Relaxed structures: R-3c TeO3(10-11) on P42/mnm ZnF2(100)

2 cells of TeO3(10-11) on 3 of ZnF2(100), with [1-210] along [010]; the film is strained by +2.8% and −4.1% in the plane and −0.5% along its normal. The learned potential PET-MAD placed the film on the substrate, for up to three pairs of terminations. DFT then relaxed up to 6 Å on each side of the interface, with the rest of the substrate held and the rest of the film rigid, and the same atoms of each slab alone.

The interface (48 F, 54 O, 18 Te and 24 Zn atoms), relaxed in r2SCAN+rVV10:
144
Lattice="0 4.683 0 -9.3961 0 0 0 0 50.4" pbc="T T F"
F -6.267 1.725 6.549
F -3.135 1.725 6.549
F -0.003 1.725 6.549
Zn -7.832 2.306 7.522
Zn -4.7 2.306 7.522
Zn -1.568 2.306 7.522
F -6.265 3.37 8.398
F -3.133 3.37 8.398
F -0.001 3.37 8.398
F -7.829 0.973 9.012
F -4.697 0.973 9.012
F -1.565 0.973 9.012
Zn -9.395 0.006 9.897
Zn -6.263 0.006 9.897
Zn -3.131 0.006 9.897
F -7.829 3.748 10.8
F -4.696 3.748 10.8
F -1.564 3.748 10.8
F -6.264 1.41 11.335
F -3.132 1.41 11.335
F 0 1.41 11.335
Zn -7.83 2.341 12.242
Zn -4.698 2.341 12.242
Zn -1.566 2.341 12.242
F -6.264 3.265 13.165
F -3.132 3.265 13.165
F 0 3.265 13.165
F -7.83 0.924 13.66
F -4.698 0.924 13.66
F -1.566 0.924 13.66
Zn -6.264 0 14.583
Zn -3.132 0 14.583
Zn 0 0 14.583
F -7.83 3.76 15.506
F -4.698 3.76 15.506
F -1.566 3.76 15.506
F -6.264 1.418 16.001
F -3.132 1.418 16.001
F 0 1.418 16.001
Zn -7.83 2.341 16.924
Zn -4.698 2.341 16.924
Zn -1.566 2.341 16.924
F -6.264 3.265 17.848
F -3.132 3.265 17.848
F 0 3.265 17.848
F -7.83 0.924 18.343
F -4.698 0.924 18.343
F -1.566 0.924 18.343
Zn -6.264 0 19.266
Zn -3.132 0 19.266
Zn 0 0 19.266
F -7.833 3.778 20.202
F -4.699 3.799 20.225
F -1.561 3.787 20.225
F -6.223 1.451 20.639
F -3.163 1.499 20.602
F -0.005 1.439 20.667
Zn -7.808 2.296 21.546
Zn -4.677 2.341 21.63
Zn -1.625 2.374 21.624
F -9.353 3.125 22.604
F -6.288 3.176 22.553
F -3.181 3.229 22.635
F -1.682 0.763 22.746
F -7.714 0.693 22.822
F -4.664 0.861 23.036
Zn -0.053 0.132 23.601
Zn -6.198 4.637 23.92
Zn -3.238 4.672 24.151
F -1.565 3.72 24.83
F -6.565 1.754 24.89
O -4.835 3.629 25.067
O -9.216 1.001 25.251
O -2.541 1.332 25.424
F -7.174 4.087 25.764
Te -1.206 0.44 26.331
Te -5.881 2.783 26.371
O -4.846 1.25 26.75
O -0.193 3.541 26.809
O -7.368 2.056 27.331
O -2.687 4.311 27.396
O -5.25 3.614 27.947
O -0.55 1.231 27.964
Te -4.122 0.425 28.364
Te -8.867 2.758 28.36
O -3.093 1.969 28.763
O -7.795 4.295 28.768
O -5.62 1.127 29.366
O -0.926 3.466 29.411
O -8.164 1.954 29.956
O -3.49 4.295 29.983
Te -7.109 0.418 30.371
Te -2.413 2.768 30.384
O -1.378 1.213 30.789
O -6.069 3.554 30.785
O -3.903 2.057 31.364
O -8.601 4.399 31.364
O -6.437 1.205 32.003
O -1.739 3.547 32.003
Te -0.683 0.418 32.388
Te -5.381 2.759 32.388
O -9.014 1.964 32.776
O -4.316 4.305 32.776
O -2.162 1.115 33.416
O -6.86 3.457 33.416
O -4.716 1.965 33.983
O -0.018 4.307 33.983
Te -3.703 0.417 34.391
Te -8.401 2.758 34.391
O -7.393 1.205 34.795
O -2.695 3.547 34.795
O -0.546 2.057 35.365
O -5.245 4.399 35.365
O -3.08 1.205 36.004
O -7.778 3.547 36.004
Te -6.722 0.418 36.39
Te -2.024 2.759 36.39
O -5.657 1.964 36.777
O -0.959 4.305 36.777
O -8.201 1.115 37.417
O -3.503 3.457 37.417
O -1.355 1.965 38.041
O -6.061 4.316 38.042
Te -0.294 0.417 38.383
Te -5.004 2.759 38.394
O -3.958 1.197 38.832
O -8.627 3.546 38.816
O -1.735 4.325 39.425
O -6.473 2.035 39.482
O -9.044 1.2 40.074
O -4.338 3.541 40.061
Te -3.211 0.373 40.387
Te -7.99 2.756 40.429
O -2.2 1.963 40.798
O -6.904 4.324 40.832
O -4.647 1.132 41.51
O -9.384 3.495 41.566
O -7.217 2.024 42.133
O -2.553 4.337 42.059
Te -6.173 0.455 42.371
Te -1.541 2.663 42.455
O -0.592 1.478 43.448
O -4.381 2.873 43.543
O -3.236 2.365 43.803

The strained slab of R-3c TeO3(10-11) alone (54 O and 18 Te atoms), relaxed in r2SCAN+rVV10:
72
Lattice="0 4.683 0 -9.3961 0 0 0 0 32" pbc="T T F"
O -0.235 0.536 6.485
O -5.791 3.42 6.638
O -2.451 1.958 7.652
Te -1.265 0.645 7.937
Te -5.847 2.653 8.221
O -4.92 1.048 8.402
O -0.148 3.643 8.465
O -7.481 2.049 8.839
O -2.705 4.314 9.013
O -0.439 1.213 9.639
O -5.166 3.489 9.734
Te -8.937 2.821 10.019
Te -4.059 0.388 10.072
O -7.726 4.262 10.437
O -3.057 1.95 10.475
O -5.606 1.106 11
O -0.947 3.499 11.13
O -8.125 1.97 11.586
O -3.473 4.286 11.701
Te -7.107 0.428 12.05
Te -2.403 2.756 12.098
O -1.351 1.217 12.484
O -6.054 3.565 12.485
O -3.897 2.058 13.061
O -8.595 4.399 13.061
O -6.43 1.206 13.7
O -1.732 3.547 13.7
Te -0.676 0.418 14.085
Te -5.374 2.76 14.085
O -9.007 1.964 14.473
O -4.309 4.306 14.473
O -2.155 1.116 15.113
O -6.853 3.458 15.113
O -4.71 1.966 15.68
O -0.011 4.308 15.68
Te -3.696 0.418 16.088
Te -8.394 2.759 16.088
O -7.386 1.206 16.492
O -2.688 3.547 16.492
O -0.54 2.058 17.062
O -5.238 4.399 17.062
O -3.073 1.206 17.701
O -7.771 3.547 17.701
Te -6.715 0.418 18.087
Te -2.017 2.76 18.087
O -5.65 1.964 18.474
O -0.952 4.306 18.474
O -8.194 1.116 19.114
O -3.496 3.458 19.114
O -1.348 1.965 19.737
O -6.054 4.317 19.739
Te -0.288 0.417 20.08
Te -4.997 2.76 20.09
O -3.951 1.198 20.529
O -8.62 3.547 20.513
O -1.728 4.325 21.122
O -6.466 2.036 21.179
O -9.038 1.201 21.771
O -4.331 3.542 21.758
Te -3.204 0.373 22.084
Te -7.984 2.757 22.126
O -2.193 1.963 22.495
O -6.897 4.325 22.529
O -4.641 1.133 23.207
O -9.378 3.495 23.262
O -7.21 2.025 23.83
O -2.547 4.338 23.755
Te -6.166 0.456 24.068
Te -1.534 2.664 24.152
O -0.585 1.479 25.145
O -4.374 2.874 25.24
O -3.23 2.366 25.5
